Relaxed structures: I4/mmm In(001) on P4/mmm BaNb4O6(001)

8 cells of In(001) on 5 of BaNb4O6(001), with [1-10] along [120]; the film is strained by −0.1% and −0.1% in the plane and +0.4% along its normal. The learned potential PET-MAD placed the film on the substrate, for up to three pairs of terminations. DFT then relaxed up to 6 Å on each side of the interface, with the rest of the substrate held and the rest of the film rigid, and the same atoms of each slab alone.

The strained slab of I4/mmm In(001) alone (In40), relaxed in r2SCAN+rVV10:
40
Lattice="4.1809 8.3617 0 -8.3617 4.1809 0 0 0 23.04" pbc="T T F"
In -0.02 1.01 6.738
In -4.201 3.101 6.738
In -1.065 4.146 6.738
In 2.07 5.191 6.738
In -5.246 6.236 6.738
In -2.111 7.282 6.738
In 1.025 8.327 6.738
In -3.156 10.417 6.738
In -2.111 2.053 9.131
In 1.025 3.098 9.131
In -6.292 4.144 9.131
In -3.156 5.189 9.131
In -0.02 6.234 9.131
In 3.115 7.279 9.131
In -4.201 8.324 9.131
In -1.066 9.37 9.131
In -0.02 1.009 11.506
In -4.201 3.099 11.506
In -1.065 4.144 11.506
In 2.071 5.19 11.506
In -5.246 6.235 11.506
In -2.11 7.28 11.506
In 1.025 8.325 11.506
In -3.155 10.416 11.506
In -2.109 2.049 13.872
In 1.026 3.094 13.872
In -6.29 4.139 13.872
In -3.154 5.184 13.872
In -0.019 6.229 13.872
In 3.117 7.275 13.872
In -4.199 8.32 13.872
In -1.064 9.365 13.872
In -0.019 1.008 16.239
In -4.199 3.098 16.239
In -1.064 4.143 16.239
In 2.072 5.188 16.239
In -5.245 6.234 16.239
In -2.109 7.279 16.239
In 1.027 8.324 16.239
In -3.154 10.414 16.239

The interface (Ba10In40Nb40O60), relaxed in r2SCAN+rVV10:
150
Lattice="4.1809 8.3617 0 -8.3617 4.1809 0 0 0 40.32" pbc="T T F"
O 0 2.088 6.597
O -6.273 4.181 6.595
O -2.092 4.181 6.595
O 2.089 4.181 6.595
O -4.181 6.269 6.597
O 0 6.269 6.597
O -2.092 8.362 6.595
O 2.089 8.362 6.595
O -4.181 10.45 6.597
O 0 10.45 6.597
Nb -2.084 2.096 6.717
Nb -6.265 6.277 6.717
Nb -2.084 6.277 6.717
Nb 2.097 6.277 6.717
Nb -2.084 10.458 6.717
Nb 0.002 2.088 8.651
Nb -6.268 4.172 8.652
Nb -2.087 4.172 8.652
Nb -4.179 6.269 8.651
Nb 0.002 6.269 8.651
Nb -6.268 8.353 8.652
Nb -2.087 8.353 8.652
Nb 2.094 8.353 8.652
Nb -4.179 10.45 8.651
Nb 0.002 10.45 8.651
O -4.178 4.178 8.757
O 0.003 4.178 8.757
O -4.178 8.359 8.757
O 0.003 8.359 8.757
O -4.178 12.54 8.757
Nb -2.089 2.09 10.738
Nb -6.27 6.271 10.738
Nb -2.089 6.271 10.738
Nb 2.092 6.271 10.738
Nb -2.089 10.452 10.738
O 0 2.087 10.809
O -6.27 4.18 10.81
O -2.089 4.18 10.81
O -4.181 6.268 10.809
O 0 6.268 10.809
O -6.27 8.361 10.81
O -2.089 8.361 10.81
O 2.091 8.361 10.81
O -4.181 10.448 10.809
O 0 10.448 10.809
Ba 0 0 12.786
O -2.09 2.09 12.786
Ba -4.181 4.181 12.786
Ba 0 4.181 12.786
O -6.271 6.271 12.786
O -2.09 6.271 12.786
O 2.09 6.271 12.786
Ba -4.181 8.362 12.786
Ba 0 8.362 12.786
O -2.09 10.452 12.786
O -4.181 2.09 14.772
O 0 2.09 14.772
O -6.271 4.181 14.772
O -2.09 4.181 14.772
O 2.09 4.181 14.772
O -4.181 6.271 14.772
O 0 6.271 14.772
O -2.09 8.362 14.772
O 2.09 8.362 14.772
O -4.181 10.452 14.772
Nb -2.09 2.09 14.864
Nb -6.271 6.271 14.864
Nb -2.09 6.271 14.864
Nb 2.09 6.271 14.864
Nb -2.09 10.452 14.864
O 0 0 16.887
Nb -4.18 2.09 16.881
Nb -0.002 2.091 16.881
Nb -6.272 4.179 16.878
O -4.181 4.181 16.887
Nb -2.091 4.18 16.881
O 0 4.181 16.887
Nb 2.09 4.181 16.877
Nb -4.18 6.271 16.878
Nb -0.001 6.271 16.878
O -4.181 8.362 16.886
Nb -2.091 8.36 16.878
O 0 8.362 16.887
Nb 2.09 8.364 16.881
Nb -4.181 10.453 16.877
Nb -2.091 2.089 18.969
O 0 2.092 19.003
O -6.271 4.181 18.997
O -2.093 4.18 19.003
O 2.09 4.18 19.001
Nb -6.271 6.274 18.967
O -4.181 6.271 19.001
Nb -2.094 6.271 18.966
O 0 6.27 18.997
Nb 2.093 6.271 18.967
O -2.091 8.363 19
O 2.092 8.361 19.004
Nb -2.091 10.45 18.966
O 0 10.45 19.003
O -4.182 10.452 19
O -2.093 2.09 20.93
O -6.262 6.258 20.913
O -2.076 6.282 20.912
O 2.078 6.257 20.912
O -2.104 10.466 20.912
Ba -8.322 4.203 21.024
Ba -4.209 4.157 21.024
Ba -0.026 4.213 21.026
Ba 0.021 8.326 21.023
Ba -4.185 8.367 21.005
In -2.024 2.05 24.05
In 1.253 3.045 24.319
In -2.982 5.279 24.347
In -6.19 4.144 24.363
In 0.093 6.239 24.357
In 3.165 7.203 24.36
In -1.021 9.45 24.383
In -4.056 8.37 24.59
In 0.05 1.063 26.605
In -3.98 3.164 26.623
In -0.903 4.092 26.573
In 1.158 8.456 26.642
In 2.146 5.291 26.722
In -5.102 6.258 26.698
In -1.898 7.327 26.71
In -2.997 10.58 26.751
In -1.926 2.707 29.095
In 1.21 3.752 29.095
In -6.107 4.797 29.095
In -2.971 5.842 29.095
In 0.164 6.888 29.095
In 3.3 7.933 29.095
In -4.017 8.978 29.095
In -0.881 10.023 29.095
In 0.165 1.656 31.461
In -4.015 3.747 31.461
In -0.88 4.792 31.461
In 2.256 5.837 31.461
In -5.061 6.882 31.461
In -1.925 7.927 31.461
In 1.211 8.973 31.461
In -2.97 11.063 31.461
In -1.925 2.705 33.828
In 1.211 3.751 33.828
In -6.106 4.796 33.828
In -2.97 5.841 33.828
In 0.166 6.886 33.828
In 3.301 7.932 33.828
In -4.015 8.977 33.828
In -0.88 10.022 33.828
